Relaxed structures: Imma Zn2SnO4(001) [spinel (100)] on P63/mmc YCuO2(11-22)

2 cells of Zn2SnO4(001) on 1 of YCuO2(11-22), with [010] along [1-100]; the film is strained by −0.7% and −2.3% in the plane and +1.9% along its normal. The learned potential PET-MAD placed the film on the substrate, for up to three pairs of terminations. DFT then relaxed up to 6 Å on each side of the interface, with the rest of the substrate held and the rest of the film rigid, and the same atoms of each slab alone.

The interface (22 Cu, 140 O, 24 Sn, 22 Y and 48 Zn atoms), relaxed in r2SCAN+rVV10:
256
Lattice="6.0948 0 0 0 11.8803 0 0 0 57.6" pbc="T T F"
O 0.979 6.693 6.53
Cu 1.133 8.359 7.112
O 1.173 10.129 7.503
Y 5.937 5.588 7.761
Y 3.039 11.124 7.842
O 4.909 0.304 8.145
O 3.962 6.238 8.115
Cu 3.879 7.962 8.554
Cu 4.952 2.003 8.691
O 5.035 3.776 9.047
O 4.029 9.686 9.072
Y 6.091 10.678 9.278
Y 3.103 4.872 9.508
O 1.004 5.669 9.668
O 2.049 11.663 9.692
Cu 2.096 1.5 10.242
Cu 1.038 7.432 10.177
O 2.066 3.236 10.732
O 1.016 9.149 10.755
Y 0.016 4.115 11.036
Y 3.045 10.121 11.09
O 4.107 5.165 11.402
O 5.08 11.089 11.368
Cu 5.071 0.938 11.895
Cu 4.087 6.889 11.934
O 5.079 2.67 12.438
O 4.063 8.61 12.438
Y 3.047 3.648 12.741
Y 0 9.588 12.741
O 1.016 4.626 13.045
O 2.032 10.566 13.045
Cu 2.032 0.417 13.582
Cu 1.016 6.357 13.582
O 2.032 2.148 14.118
O 1.016 8.089 14.118
Y 0 3.127 14.422
Y 3.047 9.067 14.422
O 4.063 4.105 14.725
O 5.079 10.045 14.725
Cu 4.063 5.836 15.262
Cu 5.079 11.776 15.262
O 5.079 1.627 15.799
O 4.063 7.568 15.799
Y 3.047 2.606 16.102
Y 0 8.546 16.102
O 1.016 3.584 16.406
O 2.032 9.524 16.406
Cu 1.016 5.315 16.942
Cu 2.032 11.255 16.942
O 2.032 1.106 17.479
O 1.016 7.046 17.479
Y 0 2.085 17.783
Y 3.047 8.025 17.783
O 4.063 3.063 18.086
O 5.079 9.003 18.086
Cu 4.063 4.794 18.623
Cu 5.079 10.734 18.623
O 5.079 0.585 19.16
O 4.063 6.525 19.16
Y 3.047 1.563 19.463
Y 0 7.503 19.463
O 1.04 2.592 19.726
O 2.032 8.458 19.784
Cu 0.982 4.284 20.347
Cu 2.022 10.191 20.343
O 2.015 0.054 20.852
O 0.915 5.989 20.919
Y 2.994 6.877 21.082
Y 0.017 1.126 21.159
O 4.985 7.884 21.366
O 4.027 2.084 21.567
Cu 4.96 9.666 21.627
O 4.925 11.409 21.869
Cu 3.959 3.795 22.146
O 3.976 5.527 22.736
Y 3.151 0.327 22.806
Y 5.957 6.607 22.911
O 1.871 7.626 22.953
O 1.163 1.705 23.096
Cu 1.72 9.343 23.438
Cu 1.197 3.468 23.52
O 1.117 5.147 24.235
Cu 4.658 9.73 24.185
O 1.638 10.952 24.226
O 4.689 7.868 24.343
Y 2.926 6.489 24.456
O 4.547 11.593 24.526
Y 0.425 0.724 24.921
Zn 1.43 9.846 25.893
Zn 0.875 4.72 26.144
O 2.34 1.046 26.372
Zn 4.66 8.228 26.422
Zn 3.931 11.577 26.431
O 5.983 6.594 26.581
O 2.98 6.944 26.599
O 5.397 1.08 26.767
Zn 3.868 2.372 26.84
O 5.881 9.76 26.824
O 2.646 4.067 26.93
O 3.039 9.863 26.87
O 5.428 3.894 26.972
Zn 4.317 5.601 27.068
Zn 1.001 1.008 27.833
Zn 1.353 6.958 27.78
O 4.334 8.443 28.905
Sn 2.821 9.86 28.919
Sn 5.809 9.878 28.887
O 1.249 11.259 28.933
O 4.293 11.284 28.912
O 1.114 2.54 29.038
O 4.092 2.519 28.973
Sn 5.661 3.883 29.016
Sn 2.623 3.968 29.004
O 1.098 5.332 29.015
O 1.282 8.488 28.975
O 4.176 5.35 29.061
Zn 4.215 0.908 30.209
Zn 4.245 6.983 30.247
O 2.577 3.944 31.043
O 5.822 3.92 31.033
O 2.652 9.881 30.969
O 5.862 9.876 30.962
Zn 1.188 11.342 31.146
Zn 1.176 2.449 31.204
Zn 1.16 5.428 31.183
Zn 1.199 8.419 31.162
O 2.602 0.953 31.326
O 5.84 0.957 31.319
O 2.611 6.918 31.326
O 5.861 6.918 31.333
Zn 4.227 3.935 32.121
Zn 4.227 9.875 32.121
O 1.183 2.376 33.348
O 1.178 5.492 33.349
O 1.183 8.316 33.348
O 1.178 11.432 33.349
Sn 2.704 0.964 33.367
Sn 5.751 0.965 33.366
O 4.229 2.376 33.386
O 4.226 5.492 33.385
Sn 2.704 6.904 33.367
Sn 5.751 6.905 33.366
O 4.229 8.316 33.386
O 4.226 11.432 33.385
Zn 1.181 3.935 34.613
Zn 1.181 9.875 34.613
O 2.796 0.961 35.414
O 5.658 0.964 35.414
O 2.796 6.901 35.414
O 5.658 6.904 35.414
Zn 4.227 2.447 35.575
Zn 4.229 5.418 35.572
Zn 4.227 8.387 35.575
Zn 4.229 11.358 35.572
O 2.796 3.932 35.732
O 5.658 3.932 35.731
O 2.796 9.872 35.732
O 5.658 9.872 35.731
Zn 1.18 0.965 36.533
Zn 1.18 6.905 36.533
O 1.179 2.522 37.797
O 4.226 2.522 37.762
Sn 2.704 3.935 37.779
Sn 5.752 3.934 37.779
O 1.182 5.346 37.798
O 4.23 5.346 37.761
O 1.179 8.462 37.797
O 4.226 8.462 37.762
Sn 2.704 9.875 37.779
Sn 5.752 9.874 37.779
O 1.182 11.286 37.798
O 4.23 11.286 37.761
Zn 4.229 0.965 39.026
Zn 4.229 6.905 39.026
O 2.611 3.934 39.826
O 5.844 3.931 39.826
O 2.611 9.874 39.826
O 5.844 9.871 39.826
Zn 1.181 2.447 39.984
Zn 1.179 5.417 39.987
Zn 1.181 8.388 39.984
Zn 1.179 11.357 39.987
O 2.611 0.962 40.143
O 5.844 0.962 40.144
O 2.611 6.902 40.143
O 5.844 6.902 40.144
Zn 4.227 3.935 40.946
Zn 4.227 9.875 40.946
Sn 2.704 0.964 42.191
Sn 5.751 0.965 42.191
O 1.183 2.376 42.173
O 4.229 2.376 42.21
O 1.178 5.492 42.174
O 4.226 5.492 42.21
Sn 2.704 6.904 42.191
Sn 5.751 6.905 42.191
O 1.183 8.316 42.173
O 4.229 8.316 42.21
O 1.178 11.432 42.174
O 4.226 11.432 42.21
Zn 1.181 3.935 43.438
Zn 1.181 9.875 43.438
O 2.796 0.961 44.238
O 5.658 0.964 44.239
O 2.796 6.901 44.238
O 5.658 6.904 44.239
Zn 4.227 2.447 44.4
Zn 4.229 5.418 44.397
Zn 4.227 8.387 44.4
Zn 4.229 11.358 44.397
O 2.796 3.932 44.556
O 5.658 3.932 44.556
O 2.796 9.872 44.556
O 5.658 9.872 44.556
Zn 1.18 0.965 45.358
Zn 1.18 6.905 45.358
O 4.23 5.338 46.549
O 4.23 11.278 46.549
O 1.181 2.527 46.624
O 4.227 2.529 46.551
Sn 2.705 3.935 46.605
Sn 5.752 3.933 46.604
O 1.181 5.339 46.623
O 1.181 8.467 46.624
O 4.227 8.469 46.551
Sn 2.705 9.875 46.605
Sn 5.752 9.873 46.604
O 1.181 11.279 46.623
Zn 4.229 0.963 47.769
Zn 4.229 6.903 47.769
O 2.634 3.933 48.665
O 5.819 3.932 48.664
O 2.634 9.873 48.665
O 5.819 9.872 48.664
O 2.609 0.963 48.84
O 5.846 0.962 48.844
Zn 1.18 2.476 48.818
Zn 1.18 5.389 48.819
O 2.609 6.903 48.84
O 5.846 6.902 48.844
Zn 1.18 8.416 48.818
Zn 1.18 11.329 48.819
Zn 4.227 3.933 49.869
Zn 4.227 9.874 49.869
Sn 2.708 0.963 50.852
Sn 5.749 0.964 50.855
Sn 2.708 6.903 50.852
Sn 5.749 6.904 50.855
O 1.181 2.299 51
O 1.179 5.57 51
O 1.181 8.239 51
O 1.179 11.51 51
O 4.228 2.313 51.083
O 4.229 5.555 51.081
O 4.228 8.253 51.083
O 4.229 11.495 51.081

The strained slab of Imma Zn2SnO4(001) [spinel (100)] alone (96 O, 24 Sn and 48 Zn atoms), relaxed in r2SCAN+rVV10:
168
Lattice="6.0948 0 0 0 11.8803 0 0 0 38.4" pbc="T T F"
O 6.088 0.419 6.867
Zn 1.072 4.8 6.855
O 6.087 6.36 6.866
Zn 1.073 10.741 6.854
O 2.981 1.064 7.049
O 2.982 7.004 7.047
Zn 4.117 2.506 7.177
Zn 4.118 8.446 7.176
Zn 4.315 5.643 7.3
Zn 4.315 11.584 7.3
O 5.581 3.713 7.396
O 2.778 4.113 7.36
O 5.583 9.652 7.395
O 2.779 10.053 7.36
Zn 1.308 1.2 8.039
Zn 1.308 7.143 8.035
O 1.209 2.543 9.449
Sn 2.71 3.991 9.447
O 1.153 5.325 9.416
O 4.26 5.363 9.433
O 1.209 8.483 9.448
O 4.186 8.48 9.45
Sn 2.711 9.931 9.446
O 1.154 11.266 9.416
O 4.261 11.303 9.432
O 4.186 2.54 9.45
Sn 5.733 3.899 9.455
Sn 5.734 9.839 9.455
Zn 4.224 0.981 10.697
Zn 4.224 6.921 10.697
O 5.847 3.925 11.491
O 2.609 3.964 11.488
O 2.609 9.904 11.488
O 5.848 9.865 11.491
Zn 1.163 5.436 11.621
Zn 1.163 11.376 11.621
Zn 1.198 2.465 11.655
Zn 1.198 8.405 11.655
O 2.605 0.972 11.801
O 5.846 0.974 11.8
O 2.605 6.912 11.801
O 5.846 6.915 11.8
Zn 4.226 3.936 12.597
Zn 4.226 9.876 12.597
Sn 2.703 0.964 13.843
Sn 5.75 0.966 13.842
O 1.181 2.376 13.824
O 1.177 5.493 13.825
Sn 2.703 6.905 13.843
Sn 5.75 6.906 13.842
O 1.181 8.316 13.824
O 1.177 11.433 13.825
O 4.228 2.376 13.861
O 4.225 5.492 13.861
O 4.228 8.317 13.861
O 4.225 11.432 13.861
Zn 1.18 3.935 15.089
Zn 1.18 9.876 15.089
O 2.795 0.962 15.89
O 5.657 0.965 15.89
O 2.795 6.902 15.89
O 5.657 6.905 15.89
Zn 4.227 5.418 16.048
Zn 4.227 11.358 16.048
Zn 4.225 2.448 16.051
Zn 4.225 8.388 16.051
O 2.795 3.933 16.208
O 5.657 3.932 16.207
O 2.795 9.873 16.208
O 5.657 9.873 16.207
Zn 1.178 0.966 17.009
Zn 1.178 6.906 17.009
O 4.224 2.523 18.238
O 4.229 5.346 18.236
O 4.224 8.463 18.238
O 4.229 11.286 18.236
O 1.178 2.522 18.273
Sn 2.703 3.936 18.255
Sn 5.75 3.935 18.255
O 1.18 5.346 18.274
O 1.178 8.463 18.273
Sn 2.703 9.876 18.255
Sn 5.75 9.875 18.255
O 1.18 11.287 18.274
Zn 4.227 0.965 19.502
Zn 4.227 6.905 19.502
O 2.61 3.935 20.302
O 5.843 3.932 20.302
O 2.61 9.875 20.302
O 5.843 9.872 20.302
Zn 1.18 2.448 20.46
Zn 1.178 5.418 20.463
Zn 1.18 8.388 20.46
Zn 1.178 11.358 20.463
O 2.61 0.962 20.619
O 5.842 0.963 20.62
O 2.61 6.903 20.619
O 5.842 6.903 20.62
Zn 4.226 3.936 21.421
Zn 4.226 9.876 21.421
O 1.181 2.376 22.649
O 1.177 5.493 22.65
O 1.181 8.316 22.649
O 1.177 11.433 22.65
Sn 2.703 0.964 22.667
Sn 5.75 0.966 22.667
O 4.228 2.376 22.686
O 4.225 5.492 22.686
Sn 2.703 6.905 22.667
Sn 5.75 6.906 22.667
O 4.228 8.317 22.686
O 4.225 11.432 22.686
Zn 1.18 3.935 23.914
Zn 1.18 9.876 23.914
O 2.795 0.962 24.714
O 5.657 0.965 24.715
O 2.795 6.902 24.714
O 5.657 6.905 24.715
Zn 4.225 2.448 24.876
Zn 4.227 5.418 24.872
Zn 4.225 8.388 24.876
Zn 4.227 11.358 24.872
O 2.795 3.933 25.032
O 5.657 3.932 25.032
O 2.795 9.873 25.032
O 5.657 9.873 25.032
Zn 1.178 0.966 25.834
Zn 1.178 6.906 25.834
O 4.225 2.529 27.027
O 4.229 5.338 27.025
O 4.225 8.47 27.027
O 4.229 11.278 27.025
O 1.18 2.527 27.1
Sn 2.704 3.935 27.081
Sn 5.751 3.933 27.08
O 1.18 5.34 27.099
O 1.18 8.468 27.1
Sn 2.704 9.875 27.081
Sn 5.751 9.873 27.08
O 1.18 11.28 27.099
Zn 4.228 0.964 28.245
Zn 4.228 6.904 28.245
O 2.633 3.934 29.141
O 5.818 3.933 29.14
O 2.633 9.874 29.141
O 5.818 9.873 29.14
O 2.608 0.964 29.316
O 5.844 0.963 29.32
Zn 1.179 2.477 29.294
Zn 1.178 5.39 29.295
O 2.608 6.904 29.316
O 5.844 6.903 29.32
Zn 1.179 8.417 29.294
Zn 1.178 11.33 29.295
Zn 4.226 3.934 30.345
Zn 4.226 9.874 30.345
Sn 2.706 0.964 31.328
Sn 5.747 0.965 31.331
Sn 2.706 6.904 31.328
Sn 5.747 6.905 31.331
O 1.179 2.299 31.476
O 1.178 5.57 31.476
O 1.179 8.239 31.476
O 1.178 11.51 31.476
O 4.227 2.313 31.559
O 4.228 5.556 31.557
O 4.227 8.253 31.559
O 4.228 11.496 31.557

The interface (22 Cu, 140 O, 24 Sn, 22 Y and 48 Zn atoms), relaxed in r2SCAN+rVV10:
256
Lattice="6.0948 0 0 0 11.8803 0 0 0 57.6" pbc="T T F"
O 0.979 6.693 6.514
Cu 1.133 8.359 7.096
O 1.173 10.129 7.487
Y 5.937 5.588 7.745
Y 3.039 11.124 7.825
O 4.909 0.304 8.128
O 3.962 6.238 8.098
Cu 3.879 7.962 8.538
Cu 4.952 2.003 8.674
O 5.035 3.776 9.03
O 4.029 9.686 9.056
Y 6.091 10.678 9.261
Y 3.103 4.872 9.491
O 1.004 5.669 9.652
O 2.049 11.663 9.675
Cu 2.096 1.5 10.225
Cu 1.038 7.432 10.161
O 2.066 3.236 10.716
O 1.016 9.149 10.739
Y 0.016 4.115 11.02
Y 3.045 10.121 11.074
O 4.107 5.165 11.386
O 5.08 11.089 11.351
Cu 5.071 0.938 11.879
Cu 4.087 6.889 11.918
O 5.079 2.67 12.422
O 4.063 8.61 12.422
Y 3.047 3.648 12.725
Y 0 9.588 12.725
O 1.016 4.626 13.028
O 2.032 10.566 13.028
Cu 2.032 0.417 13.565
Cu 1.016 6.357 13.565
O 2.032 2.148 14.102
O 1.016 8.089 14.102
Y 0 3.127 14.405
Y 3.047 9.067 14.405
O 4.063 4.105 14.709
O 5.079 10.045 14.709
Cu 4.063 5.836 15.246
Cu 5.079 11.776 15.246
O 5.079 1.627 15.783
O 4.063 7.568 15.783
Y 3.047 2.606 16.086
Y 0 8.546 16.086
O 1.016 3.584 16.389
O 2.032 9.524 16.389
Cu 1.016 5.315 16.926
Cu 2.032 11.255 16.926
O 2.032 1.106 17.463
O 1.016 7.046 17.463
Y 0 2.085 17.766
Y 3.047 8.025 17.766
O 4.063 3.063 18.07
O 5.079 9.003 18.07
Cu 4.063 4.794 18.607
Cu 5.079 10.734 18.607
O 5.079 0.585 19.143
O 4.063 6.525 19.143
Y 3.047 1.563 19.447
Y 0 7.503 19.447
O 1.041 2.59 19.705
O 2.037 8.484 19.747
Cu 1.048 4.279 20.337
Cu 1.968 10.207 20.303
O 1.967 0.065 20.822
O 1.001 5.996 20.861
Y 6.06 1.163 21.13
Y 3.035 6.968 21.114
O 5.055 7.922 21.317
Cu 5.054 9.724 21.54
O 3.978 2.103 21.635
O 4.901 11.454 21.948
Cu 3.879 3.842 22.22
Y 2.984 0.263 22.797
O 3.953 5.604 22.784
Y 6.059 6.483 22.853
O 1.854 7.789 22.923
O 1.143 1.696 23.04
Cu 1.399 3.498 23.323
Cu 1.437 9.497 23.452
Cu 4.843 9.654 23.973
O 4.961 7.832 24.112
O 1.345 5.127 24.225
O 1.383 11.08 24.406
Y 3.101 6.997 24.52
O 4.394 11.436 24.542
Y 6.058 0.982 24.768
O 5.759 3.007 25.956
Sn 1.187 4.465 26.186
O 2.705 3.014 26.275
O 2.87 8.918 26.293
O 5.661 5.681 26.425
O 2.823 5.802 26.441
O 5.898 9.134 26.465
Sn 1.375 10.383 26.459
Sn 4.364 10.485 26.479
Sn 4.24 4.27 26.589
O 2.823 11.776 26.695
O 5.983 11.847 26.687
Zn 2.81 1.498 27.764
Zn 2.836 7.476 27.753
O 1.163 4.375 28.308
Zn 5.871 5.904 28.537
O 1.259 10.284 28.539
O 4.454 10.331 28.533
O 4.392 4.322 28.567
Zn 5.884 8.857 28.569
Zn 5.921 11.781 28.728
O 4.468 1.486 28.818
Zn 5.912 2.958 28.757
O 1.207 7.345 28.788
O 4.457 7.356 28.798
O 1.204 1.482 28.855
Zn 2.704 4.399 29.594
Zn 2.851 10.339 29.629
O 5.867 0.03 30.845
O 5.877 5.942 30.802
O 2.808 5.951 30.847
Sn 1.291 7.372 30.846
Sn 4.355 7.354 30.847
O 5.868 8.77 30.836
O 2.833 0.031 30.881
Sn 1.304 1.425 30.881
Sn 4.341 1.449 30.854
O 5.88 2.849 30.858
O 2.807 2.858 30.881
O 2.831 8.757 30.874
Zn 5.872 4.4 32.095
Zn 5.872 10.34 32.095
O 1.392 1.426 32.896
O 4.254 1.429 32.896
O 1.392 7.366 32.896
O 4.254 7.369 32.896
Zn 2.822 2.912 33.057
Zn 2.824 5.883 33.054
Zn 2.822 8.852 33.057
Zn 2.824 11.823 33.054
O 1.392 4.397 33.214
O 4.254 4.397 33.213
O 1.392 10.337 33.214
O 4.254 10.337 33.213
Zn 5.87 1.43 34.015
Zn 5.87 7.37 34.015
O 2.821 2.987 35.244
O 2.826 5.811 35.243
O 2.821 8.927 35.244
O 2.826 11.751 35.243
O 5.869 2.987 35.279
Sn 1.3 4.4 35.261
Sn 4.347 4.399 35.261
O 5.872 5.811 35.28
O 5.869 8.927 35.279
Sn 1.3 10.34 35.261
Sn 4.347 10.339 35.261
O 5.872 11.751 35.28
Zn 2.824 1.43 36.508
Zn 2.824 7.37 36.508
O 1.206 4.399 37.309
O 4.439 4.396 37.308
O 1.206 10.339 37.309
O 4.439 10.336 37.308
Zn 5.872 2.913 37.466
Zn 5.87 5.882 37.469
Zn 5.872 8.853 37.466
Zn 5.87 11.822 37.469
O 1.207 1.427 37.625
O 4.439 1.427 37.626
O 1.207 7.367 37.625
O 4.439 7.367 37.626
Zn 2.823 4.4 38.428
Zn 2.823 10.34 38.428
O 2.822 0.017 39.692
O 5.869 0.017 39.656
Sn 1.3 1.429 39.673
Sn 4.347 1.43 39.673
O 2.825 2.841 39.692
O 5.873 2.841 39.655
O 2.822 5.957 39.692
O 5.869 5.957 39.656
Sn 1.3 7.369 39.673
Sn 4.347 7.37 39.673
O 2.825 8.781 39.692
O 5.873 8.781 39.655
Zn 5.872 4.4 40.92
Zn 5.872 10.34 40.92
O 1.392 1.426 41.721
O 4.254 1.429 41.721
O 1.392 7.366 41.721
O 4.254 7.369 41.721
Zn 2.822 2.912 41.882
Zn 2.824 5.883 41.879
Zn 2.822 8.852 41.882
Zn 2.824 11.823 41.879
O 1.392 4.397 42.038
O 4.254 4.397 42.038
O 1.392 10.337 42.038
O 4.254 10.337 42.038
Zn 5.87 1.43 42.84
Zn 5.87 7.37 42.84
O 2.821 2.987 44.068
O 5.869 2.987 44.104
Sn 1.3 4.4 44.085
Sn 4.347 4.399 44.086
O 2.826 5.811 44.067
O 5.872 5.811 44.105
O 2.821 8.927 44.068
O 5.869 8.927 44.104
Sn 1.3 10.34 44.085
Sn 4.347 10.339 44.086
O 2.826 11.751 44.067
O 5.872 11.751 44.105
Zn 2.824 1.43 45.332
Zn 2.824 7.37 45.332
O 1.206 4.399 46.133
O 4.439 4.396 46.133
O 1.206 10.339 46.133
O 4.439 10.336 46.133
Zn 5.872 2.913 46.291
Zn 5.87 5.882 46.294
Zn 5.872 8.853 46.291
Zn 5.87 11.822 46.294
O 1.199 1.427 46.423
O 4.447 1.427 46.424
O 1.199 7.368 46.423
O 4.447 7.367 46.424
Zn 2.823 4.398 47.236
Zn 2.823 10.338 47.236
O 2.824 0.025 48.476
O 5.871 0.05 48.523
Sn 1.318 1.427 48.464
Sn 4.33 1.428 48.465
O 2.824 2.829 48.477
O 5.873 2.804 48.521
O 2.824 5.965 48.476
O 5.871 5.99 48.523
Sn 1.318 7.367 48.464
Sn 4.33 7.368 48.465
O 5.873 8.744 48.521
O 2.824 8.769 48.477
Zn 5.873 4.393 49.9
Zn 5.873 10.333 49.9
O 1.508 1.425 50.585
O 4.14 1.425 50.586
O 1.508 7.365 50.585
O 4.14 7.365 50.586
Zn 2.824 3.088 50.68
Zn 2.822 5.702 50.673
Zn 2.824 9.028 50.68
Zn 2.822 11.642 50.673
O 1.401 4.395 50.855
O 4.245 4.397 50.85
O 1.401 10.335 50.855
O 4.245 10.338 50.85
Zn 5.871 1.407 51.082
Zn 5.871 7.347 51.082

The strained slab of Imma Zn2SnO4(001) [spinel (100)] alone (96 O, 24 Sn and 48 Zn atoms), relaxed in r2SCAN+rVV10:
168
Lattice="6.0948 0 0 0 11.8803 0 0 0 38.4" pbc="T T F"
O 2.817 3.057 6.854
O 5.864 3.074 6.918
O 5.864 5.74 6.918
O 2.817 5.757 6.854
O 2.817 8.997 6.854
O 5.864 9.014 6.918
O 2.817 11.697 6.854
O 5.864 11.68 6.918
Sn 1.297 4.407 7.068
Sn 4.336 4.407 7.067
Sn 1.297 10.347 7.068
Sn 4.336 10.347 7.067
Zn 2.816 1.437 8.077
Zn 2.816 7.377 8.077
Zn 5.864 2.894 9.117
O 1.204 4.407 9.075
O 4.429 4.407 9.074
Zn 5.864 5.92 9.117
Zn 5.864 8.834 9.117
O 1.204 10.347 9.075
O 4.429 10.347 9.074
Zn 5.864 11.86 9.117
O 1.223 1.437 9.269
O 4.41 1.437 9.269
O 1.223 7.377 9.269
O 4.41 7.377 9.269
Zn 2.816 4.407 10.169
Zn 2.817 10.347 10.169
O 5.864 0.032 11.303
Sn 1.292 1.437 11.327
Sn 4.341 1.438 11.328
O 5.864 2.842 11.304
O 5.864 5.972 11.303
Sn 1.292 7.377 11.327
Sn 4.341 7.378 11.328
O 5.864 8.782 11.304
O 2.817 0.036 11.372
O 2.816 2.837 11.372
O 2.817 5.977 11.372
O 2.816 8.777 11.372
Zn 5.865 4.408 12.57
Zn 5.865 10.348 12.57
O 1.385 1.434 13.371
O 4.247 1.438 13.371
O 1.385 7.375 13.371
O 4.247 7.378 13.371
Zn 2.815 2.921 13.532
Zn 2.817 5.891 13.529
Zn 2.815 8.861 13.532
Zn 2.817 11.831 13.529
O 1.385 4.405 13.688
O 4.247 4.405 13.688
O 1.385 10.345 13.688
O 4.247 10.345 13.688
Zn 5.863 1.438 14.49
Zn 5.863 7.379 14.49
O 2.814 2.996 15.719
Sn 1.293 4.408 15.735
Sn 4.34 4.407 15.736
O 2.819 5.819 15.717
O 2.814 8.936 15.719
Sn 1.293 10.349 15.735
Sn 4.34 10.347 15.736
O 2.819 11.759 15.717
O 5.862 2.995 15.754
O 5.865 5.819 15.755
O 5.862 8.935 15.754
O 5.865 11.759 15.755
Zn 2.817 1.438 16.982
Zn 2.817 7.378 16.982
O 1.199 4.408 17.783
O 4.432 4.405 17.783
O 1.199 10.348 17.783
O 4.432 10.345 17.783
Zn 5.865 2.921 17.941
Zn 5.863 5.891 17.944
Zn 5.865 8.861 17.941
Zn 5.863 11.831 17.944
O 1.2 1.435 18.1
O 4.432 1.435 18.101
O 1.2 7.375 18.1
O 4.432 7.375 18.101
Zn 2.816 4.408 18.902
Zn 2.816 10.349 18.902
O 5.862 0.025 20.131
Sn 1.293 1.437 20.148
Sn 4.34 1.438 20.148
O 5.866 2.849 20.13
O 5.862 5.966 20.131
Sn 1.293 7.377 20.148
Sn 4.34 7.378 20.148
O 5.866 8.789 20.13
O 2.815 0.025 20.166
O 2.818 2.849 20.167
O 2.815 5.965 20.166
O 2.818 8.789 20.167
Zn 5.865 4.408 21.395
Zn 5.865 10.348 21.395
O 1.385 1.434 22.195
O 4.247 1.438 22.195
O 1.385 7.375 22.195
O 4.247 7.378 22.195
Zn 2.815 2.921 22.357
Zn 2.817 5.891 22.353
Zn 2.815 8.861 22.357
Zn 2.817 11.831 22.353
O 1.385 4.405 22.513
O 4.247 4.405 22.512
O 1.385 10.345 22.513
O 4.247 10.345 22.512
Zn 5.863 1.438 23.314
Zn 5.863 7.379 23.314
O 2.814 2.996 24.543
O 2.819 5.819 24.542
O 2.814 8.936 24.543
O 2.819 11.759 24.542
O 5.862 2.995 24.579
Sn 1.293 4.408 24.56
Sn 4.34 4.407 24.56
O 5.865 5.819 24.579
O 5.862 8.935 24.579
Sn 1.293 10.349 24.56
Sn 4.34 10.347 24.56
O 5.865 11.759 24.579
Zn 2.817 1.438 25.807
Zn 2.817 7.378 25.807
O 1.199 4.408 26.608
O 4.432 4.405 26.607
O 1.199 10.348 26.608
O 4.432 10.345 26.607
Zn 5.865 2.921 26.766
Zn 5.863 5.891 26.769
Zn 5.865 8.861 26.766
Zn 5.863 11.831 26.769
O 1.192 1.436 26.898
O 4.439 1.436 26.899
O 1.192 7.376 26.898
O 4.439 7.376 26.899
Zn 2.816 4.406 27.71
Zn 2.816 10.346 27.71
Sn 1.311 1.436 28.939
Sn 4.323 1.436 28.94
Sn 1.311 7.376 28.939
Sn 4.323 7.377 28.94
O 2.817 0.034 28.951
O 5.863 0.059 28.997
O 2.817 2.837 28.952
O 5.865 2.812 28.995
O 2.817 5.974 28.951
O 5.863 5.999 28.997
O 2.817 8.777 28.952
O 5.865 8.753 28.995
Zn 5.865 4.401 30.375
Zn 5.865 10.341 30.375
O 1.501 1.433 31.06
O 4.132 1.433 31.061
Zn 2.815 5.71 31.148
O 1.501 7.373 31.06
O 4.132 7.373 31.061
Zn 2.815 11.65 31.148
Zn 2.817 3.096 31.154
Zn 2.817 9.036 31.154
O 1.394 4.404 31.329
O 4.238 4.406 31.325
O 1.394 10.344 31.329
O 4.238 10.346 31.325
Zn 5.864 1.415 31.556
Zn 5.864 7.355 31.556
